Relaxed structures: amorphous Al55Hf45 oxynitride with 42% N

A learned potential made each cell by melting and quenching, and DFT then relaxed it at 0 K.

A cell of the glass, with its volume free (Al23Hf19N25O35), relaxed in r2SCAN+rVV10:
102
Lattice="10.5385 0 0 0 10.5385 0 0 0 10.5385" pbc="T T T"
O 7.603 1.2 0.002
Al 6.745 10.127 0.131
Hf 4.105 1.546 0.169
Al 9.484 8.818 0.231
Al 6.821 2.808 0.34
N 2.831 8.113 0.418
O 10.396 10.376 0.445
N 8.201 3.961 0.678
Hf 1.34 4.228 0.775
Al 3.355 6.442 0.764
N 8.195 6.86 0.847
O 5.154 10.408 0.811
N 5.099 5.577 1.058
O 0.135 7.917 1.097
Al 8.974 0.682 1.231
N 2.905 2.942 1.221
N 8.083 9.545 1.229
N 2.633 0.363 1.343
N 0.277 2.265 1.386
N 5.633 2.441 1.761
Hf 1.763 9.052 1.836
Hf 7.036 5.741 2.036
Al 9.88 6.718 2.094
N 0.158 5.048 2.217
Hf 9.327 3.404 2.382
Hf 4.292 3.903 2.356
O 2.811 5.76 2.398
Al 4.382 10.201 2.458
Hf 1.894 1.757 2.807
N 8.553 1.433 2.873
Al 6.728 1.557 3.018
Hf 7.407 8.864 3.061
N 3.412 8.746 3.214
O 7.619 4.155 3.359
O 8.679 6.671 3.397
N 6.031 10.398 3.436
N 6.156 7.186 3.503
O 0.659 7.325 3.454
Al 1.292 5.633 3.682
Hf 4.127 6.898 3.724
O 3.665 0.858 3.846
O 2.858 3.323 3.827
N 0.985 10.297 3.823
O 0.31 2.464 4.003
O 5.036 4.647 4.223
N 8.954 9.255 4.275
Hf 9.77 0.691 4.537
O 6.259 2.22 4.641
Al 0.19 8.519 4.685
Al 5.177 0.817 4.881
Al 6.644 4.04 4.892
O 10.471 4.982 4.908
O 2.613 5.741 4.937
Al 9.089 6.08 5.03
Hf 2.713 9.883 5.003
Al 0.222 3.355 5.516
Al 6.381 7.005 5.469
O 1.746 8.264 5.634
Hf 3.67 3.898 5.723
N 7.515 5.526 5.727
O 4.6 7.095 5.673
O 4.593 10.109 5.971
O 9.431 2.329 6.057
O 9.733 7.463 6.087
Al 8.562 8.94 6.115
O 1.704 3.36 6.437
N 9.77 10.244 6.507
O 1.976 0.377 6.64
O 4.207 2.041 6.561
O 6.018 3.816 6.636
N 6.962 8.311 6.603
Hf 2.821 6.898 6.832
O 7.268 0.729 7.417
Al 8.985 1.218 7.392
Al 7.464 4.894 7.477
N 3.643 4.977 7.499
O 1.058 5.981 7.548
Hf 5.471 9.247 7.656
Al 0.68 10.158 7.704
Al 3.155 1.054 7.795
Hf 6.005 2.194 7.825
Al 10.229 7.095 7.95
N 3.839 8.135 8.097
O 1.02 8.406 8.215
O 7.951 3.26 8.305
Hf 1.78 4.288 8.308
N 8.923 5.756 8.462
O 4.735 0.589 8.617
O 10.289 1.012 8.593
O 6.291 5.803 8.595
O 2.668 2.304 9.032
O 9.228 8.304 9.085
O 2.124 10.445 9.061
Hf 4.67 4.912 9.342
Al 2.537 8.691 9.264
O 6.517 8.925 9.418
Al 9.068 4.162 9.506
Hf 7.611 7.113 9.454
N 5.422 3.035 9.639
N 0.305 3.611 9.61
N 2.668 5.256 10.049
Hf 0.959 1.443 10.134

A cell of the glass, with its volume free (Al22Hf18N24O33), relaxed in r2SCAN+rVV10:
97
Lattice="10.6586 0 0 0 10.6586 0 0 0 10.6586" pbc="T T T"
N 2.907 5.769 0.175
O 3.246 9.392 0.341
N 1.834 3.194 0.397
O 7.546 7.986 0.435
N 0.855 7.467 0.662
O 8.822 10.236 0.655
O 5.703 10.221 0.998
Hf 2.792 7.533 1.094
Al 3.276 0.071 1.497
N 9.939 1.728 1.478
Al 5.083 2.775 1.536
O 8.074 5.486 1.539
Al 1.043 2.103 1.701
O 0.286 5.058 1.698
O 1.534 0.356 1.849
Hf 8.558 3.327 1.83
Hf 2.459 4.432 1.995
O 5.276 7.421 2
O 9.476 8.271 1.963
O 3.879 1.57 2.168
N 6.74 2.614 2.233
Al 5.485 9.169 2.325
Hf 7.578 7.233 2.364
Hf 10.176 10.281 2.465
N 4.473 4.25 2.573
Hf 0.237 6.873 2.813
O 3.849 9.576 2.818
N 2.509 6.54 2.952
N 1.675 2.955 3.271
Hf 4.581 6.043 3.408
O 0.81 8.814 3.442
O 6.723 8.917 3.547
O 9.024 7.036 3.82
Al 3.071 1.838 3.879
N 8.562 3.565 3.948
Hf 6.278 3.489 3.996
N 6.616 5.741 4.086
N 9.631 0.343 4.163
Hf 2.526 9.318 4.285
N 0.307 5.429 4.528
N 2.145 0.499 4.837
Al 8.856 1.902 4.752
N 4.54 2.363 4.846
Al 0.789 3.571 4.764
Hf 8.854 5.411 4.878
Al 6.638 9.094 5.306
Al 0.382 0.549 5.399
O 7.134 1.874 5.424
N 4.062 5.538 5.419
N 10.405 2.313 5.746
Hf 1.966 5.982 5.695
O 5.169 10.04 5.739
Al 5.861 5.964 5.821
Al 5.392 1.117 5.904
N 2.73 8.061 5.866
O 7.948 9.762 6.139
O 6.02 7.663 6.177
N 1.874 3.945 6.253
O 6.225 4.345 6.345
Hf 3.946 3.667 6.527
O 8.784 5.922 6.749
Al 6.945 2.886 6.954
N 0.215 10.037 6.966
Al 1.463 8.587 7.096
O 0.724 6.981 7.26
Hf 4.372 8.432 7.253
Al 9.115 9.662 7.315
N 5.392 2.047 7.479
Hf 0.252 2.919 7.63
O 8.478 3.187 7.665
Al 9.976 6.09 7.971
O 4.254 6.744 8.19
N 2.64 9.479 8.218
O 1.679 1.685 8.414
N 3.532 3.866 8.509
O 0.277 4.669 8.545
Al 1.2 10.633 8.505
O 8.613 9.193 8.881
O 5.35 9.459 8.865
O 9.897 1.736 9.114
Al 5.428 1.929 9.308
Al 8.324 2.542 9.289
Al 3.8 10.025 9.484
Al 2.774 2.597 9.59
Hf 4.508 5.258 9.553
O 6.464 5.512 9.624
N 7.108 1.25 9.651
N 9.532 6.46 9.713
O 3.844 1.092 9.866
O 0.333 10.123 9.968
Hf 6.997 9.927 10.158
O 8.577 3.824 10.443
Al 8.009 5.56 10.366
O 5.049 3.224 10.516
Hf 0.759 5.469 10.452
Al 9.897 0.764 10.552
Hf 9.696 8.357 10.554

A cell of the glass, with its volume free (Al22Hf18N24O33), relaxed in r2SCAN+rVV10:
97
Lattice="10.474 0 0 0 10.474 0 0 0 10.474" pbc="T T T"
O 0.51 0.329 0.127
Al 2.191 5.116 0.058
O 7.93 3.337 0.301
Hf 3.382 8.096 0.49
N 4.769 9.777 0.483
Hf 4.73 2.872 0.601
Al 6.555 9.262 0.758
N 1.896 6.694 1.036
N 3.116 1.625 1.107
N 1.203 3.917 1.128
O 4.845 6.809 1.145
Al 7.964 1.54 1.152
Hf 9.415 4.365 1.319
N 7.5 7.692 1.398
O 5.487 4.436 1.779
Al 0.884 10.214 1.846
N 2.413 9.203 1.939
Al 3.773 10.43 1.867
O 6.378 2.103 1.988
O 9.389 2.204 1.977
O 10.256 8.802 2.112
N 7.413 10.338 2.073
O 10.421 5.79 2.603
Hf 6.238 6.326 2.571
N 7.922 4.922 2.837
Al 6.641 3.631 2.853
Hf 1.156 7.478 2.906
Al 2.76 1.839 3
Al 1.484 4.505 2.973
Hf 8.48 8.744 3.089
Al 6.185 0.738 3.209
N 1.118 0.981 3.305
N 4.296 0.733 3.48
O 3.033 3.508 3.475
Al 10.027 2.045 3.631
O 6.861 7.752 3.937
N 0.249 3.703 4.095
O 2.014 5.933 4.114
O 5.119 5.698 4.208
O 9.468 10.224 4.298
Hf 9.323 5.376 4.408
O 6.071 3.065 4.455
O 1.675 8.64 4.48
O 8.52 2.095 4.662
N 9.59 7.375 4.714
O 6.573 0.258 4.898
Hf 4.338 4.104 5.031
O 4.659 8.739 5.145
Hf 0.9 10.396 5.284
Al 6.295 8.253 5.492
Al 3.018 8.502 5.544
Hf 4.627 0.39 5.653
Al 7.391 2.959 5.71
O 7.838 4.69 5.712
Al 0.93 3.354 5.784
Al 1.812 5.741 5.89
Hf 8.529 0.397 5.994
O 0.362 1.72 6.036
O 2.733 10.198 6.108
O 7.747 9 6.235
O 4.357 2.207 6.284
N 2.59 4.128 6.327
O 0.173 5.033 6.349
Al 9.281 8.053 6.456
O 2.509 7.199 6.592
O 5.3 4.449 6.987
O 6.039 7.301 6.951
N 10.207 9.643 7.067
N 7.581 1.791 7.248
Hf 6.924 5.521 7.373
O 8.824 6.743 7.672
N 4.959 10.039 7.722
Hf 3.754 3.258 7.99
O 8.197 4.196 8.207
Al 5.521 8.333 8.349
Hf 10.046 5.076 8.401
Al 2.563 7.35 8.358
Hf 6.585 0.593 8.621
N 2.404 1.876 8.714
N 1.412 5.995 8.947
Al 0.425 9.624 8.944
Al 8.428 2.725 9.132
N 4.214 7.257 9.085
Hf 3.595 0.243 9.179
O 10.229 3.103 9.198
N 2.202 9.031 9.161
N 5.169 1.932 9.311
O 6.627 5.971 9.401
N 6.961 9.007 9.372
O 9.983 8.352 9.773
O 8.132 1.079 9.898
N 3.845 4.406 9.932
Hf 8.121 7.356 9.941
Al 4.981 5.9 10.042
N 9.524 5.789 10.32
Al 0.488 6.977 10.317
Hf 1.264 2.184 10.371

A cell of the glass, with its volume free (Al22Hf18N24O33), relaxed in r2SCAN+rVV10:
97
Lattice="10.441 0 0 0 10.441 0 0 0 10.441" pbc="T T T"
Al 3.077 8.103 0.159
O 4.613 8.959 0.309
Hf 1.388 0.39 0.377
N 3.251 4.378 0.643
Hf 3.831 2.393 0.699
N 10.415 6.725 0.823
O 5.446 0.724 0.855
N 8.136 4.372 0.989
Al 6.288 4.56 1.004
N 7.391 8.8 1.07
O 10.318 9.519 1.322
N 8.45 1.537 1.467
Hf 8.344 6.449 1.639
Al 5.739 9.475 1.664
N 2.259 1.552 1.787
Al 6.599 1.669 1.847
N 5.496 3.15 1.947
O 2.542 7.959 1.855
O 1.463 5.312 2.312
Al 1.036 7.065 2.27
Hf 8.609 9.856 2.331
Al 8.747 3.28 2.355
N 6.258 5.722 2.491
Hf 3.518 4.824 2.795
O 6.393 0.362 3.042
O 5.185 8.423 2.995
O 9.324 5.393 3.169
Al 1.374 2.027 3.251
O 10.245 2.962 3.292
Al 3.513 8.151 3.36
Al 6.191 4.085 3.523
Al 0.514 4.594 3.694
Al 6.324 7.162 3.661
N 8.106 7.834 3.659
O 7.632 3.045 3.774
O 2.213 3.517 3.824
O 0.475 7.616 3.819
N 3.403 6.463 4.007
O 8.655 0.024 4.267
O 0.839 0.949 4.52
O 3.661 1.152 4.525
N 4.672 4.109 4.492
Al 9.474 6.688 4.498
O 2.645 9.039 4.58
Hf 5.776 0.983 5.01
Al 3.493 2.875 5.116
Al 2.283 0.187 5.199
Hf 9.191 1.777 5.276
N 0.344 5.511 5.28
O 6.079 6.443 5.277
Hf 1.864 7.086 5.395
Hf 8.039 9.04 5.614
Al 4.309 5.682 5.665
N 6.05 9.619 5.673
O 9.056 7.328 6.173
N 7.246 1.889 6.289
O 2.189 2.865 6.278
O 2.613 5.431 6.398
O 4.651 2.169 6.496
O 3.857 7.464 6.53
O 10.005 2.934 6.582
N 9.221 0.075 6.792
Hf 0.928 4.371 6.913
Al 5.224 8.542 6.886
O 2.077 0.372 6.979
Al 6.599 6.077 6.994
N 1.18 8.113 7.097
N 5.108 4.948 7.236
O 7.708 4.807 7.537
Hf 6.187 3.229 7.615
Al 10.093 7.169 7.656
N 6.663 7.749 7.682
Al 7.971 1.014 7.79
Hf 3.07 2.081 7.928
Hf 0.443 9.962 7.901
Al 2.804 7.989 8.029
O 4.139 9.305 8.102
N 10.428 5.538 8.516
O 2.266 3.871 8.676
O 6.92 10.41 8.801
O 8.109 2.491 8.933
N 9.508 8.505 8.86
N 4.91 2.383 9.049
Hf 4.067 5.014 9.065
Hf 8.647 4.741 9.329
Hf 4.941 0.184 9.401
N 2.994 6.697 9.421
Hf 7.563 8.411 9.381
O 10.355 0.919 9.516
N 2.955 0.994 9.692
O 5.926 4.837 9.787
N 1.689 9.031 9.764
O 7.956 6.521 10.029
Al 9.221 2.075 10.286
O 10.322 3.538 10.353
Hf 1.247 5.046 10.352
Al 0.08 8.302 10.376

A cell of the glass, with its volume free (Al23Hf19N25O35), relaxed in r2SCAN+rVV10:
102
Lattice="10.6608 0 0 0 10.6608 0 0 0 10.6608" pbc="T T T"
O 9.17 3.784 0.158
O 3.906 2.44 0.254
N 9.638 0.956 0.417
O 7.21 5.525 0.415
N 4.814 10.328 0.522
Hf 9.163 6.843 0.704
N 5.218 7.512 0.688
Al 3.476 0.79 0.977
O 2.249 7.8 0.968
Al 8.397 10.277 1.066
N 1.805 10.544 1.163
N 0.888 2.939 1.447
O 9.586 8.82 1.463
Hf 9.289 2.512 1.744
Hf 2.922 3.697 1.755
O 5.064 4.236 1.8
Al 5.474 9.045 1.836
Hf 5.929 2.39 1.86
O 7.2 9.277 1.932
O 0.355 6.561 2.024
O 7.733 1.07 2.245
Hf 6.286 5.898 2.292
O 7.506 3.57 2.507
N 3.486 1.746 2.624
Hf 1.145 8.548 2.553
Hf 1.349 1.234 2.72
N 8.351 6.408 2.684
O 5.675 7.643 3.228
O 10.032 1.348 3.308
O 4.559 9.895 3.283
Hf 8.283 8.395 3.382
O 3.185 4.598 3.578
Al 10.179 6.141 3.571
O 9.772 4.216 3.659
O 2.757 7.843 3.75
O 5.866 1.617 3.905
O 1.53 10.226 3.904
Al 4.269 0.827 4.084
Al 7.582 1.053 4.066
O 1.286 2.764 4.147
N 10.278 8.118 4.081
Al 7.981 4.193 4.228
Al 4.439 8.415 4.244
N 6.32 5.177 4.329
Al 10.2 2.618 4.511
Al 1.771 4.344 4.595
O 0.977 5.883 4.739
N 8.002 10.105 4.723
O 8.334 2.499 4.936
Hf 4.553 4.569 5.179
Al 2.14 7.163 5.281
O 7.748 7.713 5.318
Al 1.942 10.275 5.619
Al 7.197 6.129 5.678
O 3.74 6.35 5.803
N 3.47 0.777 5.871
N 5.195 8.791 5.912
Hf 9.693 9.035 5.926
Al 6.948 9.244 5.956
O 2.558 4.01 6.101
N 8.518 5.001 6.064
O 10.593 2.328 6.195
N 2.45 8.614 6.391
N 5.45 3.384 6.543
O 0.431 10.279 6.541
Al 4.704 7.339 6.945
Hf 8.951 3.216 7.046
O 6.067 6.153 7.099
Al 4.474 1.986 7.171
N 10.327 7.5 7.159
O 8.084 9.353 7.295
Hf 1.418 2.959 7.402
Hf 4.077 9.918 7.488
Al 6.111 4.476 7.783
N 10.619 4.196 8.066
Hf 1.221 8.541 8.081
N 5.259 0.695 8.195
O 8.598 1.745 8.227
Hf 9.488 6.046 8.201
O 3.332 2.876 8.259
O 7.722 4.402 8.56
N 4.784 8.131 8.614
Al 8.512 9.117 8.974
N 2.487 10.018 8.999
O 2.267 7.258 9.192
O 10.304 9.497 9.214
O 1.046 2.098 9.266
O 5.202 4.82 9.29
N 8.172 7.354 9.483
Al 3.785 3.777 9.688
Hf 6.095 6.839 9.714
Al 8.304 1.285 9.819
Al 5.913 0.447 9.869
N 7.563 10.275 10.024
Hf 0.765 0.293 10.087
N 10.569 6.025 10.087
Hf 0.47 3.894 10.227
Al 7.476 3.959 10.28
Hf 3.579 8.655 10.295
N 6.812 2.257 10.588
N 2.451 4.727 10.61
Al 1.641 6.433 10.645

A cell of the glass, with its volume free (Al22Hf18N24O33), relaxed in r2SCAN+rVV10:
97
Lattice="10.5029 0 0 0 10.5029 0 0 0 10.5029" pbc="T T T"
Hf 3.763 5.605 0.098
N 5.494 9.388 0.137
Hf 1.982 0.764 0.25
N 1.777 6.129 0.225
N 1.786 9.199 0.297
Al 6.099 7.611 0.501
Al 0.753 7.658 0.632
Al 6.421 3.414 0.719
N 7.408 5.064 1.006
O 3.861 1.202 1.172
N 10.156 3.92 1.154
N 4.965 6.516 1.522
Al 4.976 10.353 1.536
O 7.619 7.913 1.57
O 8.919 0.911 1.663
O 3.036 4.197 1.766
O 1.023 1.145 2.025
Hf 1.178 5.08 2.004
Al 8.505 6.341 2.001
N 10.298 6.843 2.076
Al 3.915 2.723 2.222
O 6.375 0.471 2.489
N 5.708 3.27 2.482
Hf 7.965 9.643 2.527
Hf 10.018 2.526 2.567
Al 6.07 5.216 2.55
O 4.318 9.223 2.742
O 9.842 9.307 3.127
O 2.036 6.633 3.229
Al 0.592 0.01 3.285
Hf 3.858 7.327 3.273
Al 0.592 7.882 3.411
O 3.307 1.775 3.636
O 0.917 3.661 3.622
N 7.749 5.735 3.61
O 1.795 9.318 3.583
O 8.381 2.846 3.699
O 5.228 6.062 4.032
O 7.059 8.645 4.05
Hf 6.541 1.864 4.072
Hf 3.571 10.239 4.444
O 0.152 1.259 4.487
Al 6.734 6.949 4.494
Al 8.049 4.28 4.69
O 8.077 0.409 4.903
Hf 1.972 2.498 5.062
O 0.324 7.675 5.129
N 5.366 0.415 5.22
N 3.555 8.115 5.345
O 3.397 3.842 5.541
N 6.624 3.448 5.562
O 9.457 4.72 5.726
Al 9.515 0.914 5.884
Hf 6.838 9.59 5.94
N 2.702 0.7 5.974
Al 10.348 6.218 5.951
Al 5.06 4.04 6.185
N 6.487 7.37 6.21
Al 1.902 7.73 6.159
N 1.49 5.902 6.584
Al 4.731 7.452 6.682
O 8.868 2.326 6.815
O 4.526 5.653 6.832
Al 2.888 4.921 6.877
Al 10.049 3.619 7.044
N 1.157 2.646 7.098
N 10.457 10.421 7.056
Hf 4.486 0.71 7.248
Al 1.54 0.727 7.375
O 9.641 6.877 7.431
O 8.121 8.887 7.402
N 4.882 2.777 7.635
O 4.931 9.065 7.635
N 6.598 0.597 7.68
Hf 7.035 2.593 7.804
Hf 7.618 6.635 7.761
N 1.611 8.201 7.948
O 7.627 4.651 8.247
Hf 9.938 8.943 8.283
O 2.846 4.669 8.633
N 2.9 0.397 8.7
N 10.35 4.378 8.715
Hf 0.972 6.171 8.735
Al 0.976 2.964 9.026
Al 3.842 3.196 9.068
Hf 6.779 9.497 9.066
Hf 3.099 8.836 9.198
O 4.086 7.066 9.312
N 6.948 7.43 9.378
O 8.688 10.04 9.718
O 0.154 1.53 9.832
O 10.173 7.431 9.777
N 7.697 2.514 10.016
O 2.421 2.669 9.968
Hf 8.742 4.319 10.131
O 4.958 3.849 10.269
Al 8.979 1.142 10.394
